Relaxed structures: I41/amd Mo2N(001) on Fm-3m Cu(110)

3 cells of Mo2N(001) on 6 of Cu(110), with [100] along [1-1-2]; the film is strained by +2.7% and −3.1% in the plane and +0.9% along its normal. The learned potential PET-MAD placed the film on the substrate, for up to three pairs of terminations. DFT then relaxed up to 6 Å on each side of the interface, with the rest of the substrate held and the rest of the film rigid, and the same atoms of each slab alone.

The interface (60 Cu, 36 Mo and 18 N atoms), relaxed in r2SCAN+rVV10:
114
Lattice="2.5239 3.5694 0 -10.0957 7.1388 0 0 0 38.4" pbc="T T F"
Cu -1.258 1.783 7.56
Cu -6.306 5.352 7.56
Cu -3.782 5.352 7.56
Cu -1.258 5.352 7.56
Cu -8.83 8.921 7.56
Cu -6.306 8.921 7.56
Cu -5.044 3.568 8.695
Cu -2.52 3.568 8.695
Cu 0.004 3.568 8.695
Cu -10.092 7.137 8.695
Cu -7.568 7.137 8.695
Cu -5.044 7.137 8.695
Cu -1.257 1.785 9.992
Cu -6.305 5.354 9.992
Cu -3.781 5.354 9.992
Cu -1.257 5.354 9.992
Cu -8.829 8.924 9.992
Cu -6.305 8.924 9.992
Cu 0.001 0 11.227
Cu -5.046 3.569 11.227
Cu -2.523 3.569 11.227
Cu 0.001 3.569 11.227
Cu -7.57 7.139 11.227
Cu -5.046 7.139 11.227
Cu -1.262 1.785 12.466
Cu 1.262 1.785 12.466
Cu -6.31 5.354 12.466
Cu -3.786 5.354 12.466
Cu -1.262 5.354 12.466
Cu -6.31 8.924 12.466
Cu 0 0.002 13.691
Cu -5.048 3.569 13.718
Cu -2.503 3.6 13.727
Cu 0.024 3.605 13.734
Cu -7.595 7.105 13.729
Cu -5.066 7.111 13.727
Cu 1.262 1.785 14.979
Cu -1.223 1.877 14.996
Cu -6.348 5.292 14.99
Cu -3.787 5.354 14.985
Cu -1.221 5.423 14.988
Cu -6.348 8.834 14.99
Cu -7.571 10.707 16.103
Cu 0.083 3.712 16.243
Cu -7.65 7.002 16.231
Cu -2.528 7.138 16.236
Cu -2.458 3.707 16.252
Cu -5.11 7.014 16.254
Cu 1.259 1.784 17.506
Cu -1.151 2.058 17.546
Cu -1.135 5.567 17.545
Cu -6.42 8.663 17.536
Cu -6.431 5.157 17.553
Cu -3.798 5.355 17.566
Cu -7.572 10.706 18.419
Cu 0.19 3.872 18.676
Cu -7.762 6.851 18.66
Cu -2.534 7.13 18.732
Cu -2.31 3.884 18.887
Cu -5.266 6.858 18.903
N 0.727 4.574 20.611
N -5.051 3.583 20.67
Mo -3.794 5.354 20.66
N -8.338 6.114 20.661
Mo -0.607 2.771 20.764
Mo -6.695 4.871 20.758
Mo -0.859 5.902 20.768
Mo -7.02 7.93 20.774
Mo 0.015 0.045 20.894
Mo 1.283 1.82 22.528
Mo -2.121 4.172 22.494
Mo -5.429 6.638 22.484
Mo 0.757 4.71 22.732
Mo -2.581 7.065 22.722
N -0.451 2.966 22.803
N -3.85 5.302 22.752
N -7.219 7.644 22.81
Mo -5.928 9.447 22.762
N 1.216 1.738 24.644
N -2.141 4.135 24.625
N -5.52 6.492 24.615
Mo 2.483 3.54 24.682
Mo -0.881 5.927 24.682
Mo -4.226 8.294 24.686
Mo -0.54 2.831 24.886
Mo -3.896 5.223 24.851
Mo -7.254 7.603 24.895
Mo 0.719 4.608 26.544
Mo -2.646 6.988 26.544
Mo -6.011 9.367 26.544
Mo 1.06 1.515 26.726
Mo -2.306 3.895 26.726
Mo -5.671 6.274 26.726
N 2.283 3.251 26.759
N -1.082 5.63 26.759
N -4.448 8.01 26.759
N 0.602 4.445 28.629
N -2.763 6.824 28.629
N -6.128 9.204 28.629
Mo -0.611 2.729 28.734
Mo -3.976 5.108 28.734
Mo -7.341 7.488 28.734
Mo 2.376 3.38 28.872
Mo -0.989 5.759 28.872
Mo -4.354 8.139 28.872
Mo 1.027 1.477 30.554
Mo -2.339 3.857 30.554
Mo 0.736 4.612 30.635
Mo -5.704 6.236 30.554
Mo -2.63 6.992 30.635
Mo -5.995 9.371 30.635
N -0.551 2.819 30.931
N -3.916 5.199 30.931
N -7.281 7.578 30.931

The strained slab of I41/amd Mo2N(001) alone (36 Mo and 18 N atoms), relaxed in r2SCAN+rVV10:
54
Lattice="2.5239 3.5694 0 -10.0957 7.1388 0 0 0 24" pbc="T T F"
N -1.655 1.283 6.742
N -5.021 3.662 6.742
N -8.386 6.042 6.742
Mo -0.398 3.062 7.059
Mo -3.763 5.441 7.059
Mo -7.128 7.821 7.059
Mo 0.059 0.137 7.165
Mo -3.307 2.517 7.165
Mo -6.672 4.896 7.165
Mo 1.324 1.928 8.777
Mo -2.041 4.307 8.777
Mo -5.406 6.687 8.777
Mo -1.676 1.254 8.931
Mo -5.041 3.634 8.931
Mo -8.406 6.014 8.931
N -0.403 3.054 9.075
N -3.768 5.434 9.075
N -7.134 7.813 9.075
N 1.279 1.863 10.923
N -2.086 4.243 10.923
N -5.451 6.623 10.923
Mo 0.026 0.091 10.978
Mo -3.34 2.471 10.978
Mo -6.705 4.851 10.978
Mo -0.488 2.933 11.181
Mo -3.853 5.313 11.181
Mo -7.219 7.692 11.181
Mo 0.763 4.704 12.834
Mo -2.603 7.083 12.834
Mo -5.968 9.463 12.834
Mo 1.103 1.611 13.016
N 2.326 3.346 13.049
Mo -2.262 3.99 13.016
N -1.039 5.726 13.049
Mo -5.628 6.37 13.016
N -4.404 8.105 13.049
N 0.646 4.54 14.919
N -2.719 6.92 14.919
N -6.085 9.3 14.919
Mo -0.567 2.824 15.024
Mo -3.932 5.204 15.024
Mo -7.298 7.583 15.024
Mo 2.419 3.475 15.162
Mo -0.946 5.855 15.162
Mo -4.311 8.235 15.162
Mo 1.07 1.573 16.844
Mo -2.295 3.952 16.844
Mo -5.66 6.332 16.844
Mo 0.779 4.708 16.925
Mo -2.586 7.087 16.925
Mo -5.952 9.467 16.925
N -0.507 2.915 17.221
N -3.873 5.294 17.221
N -7.238 7.674 17.221
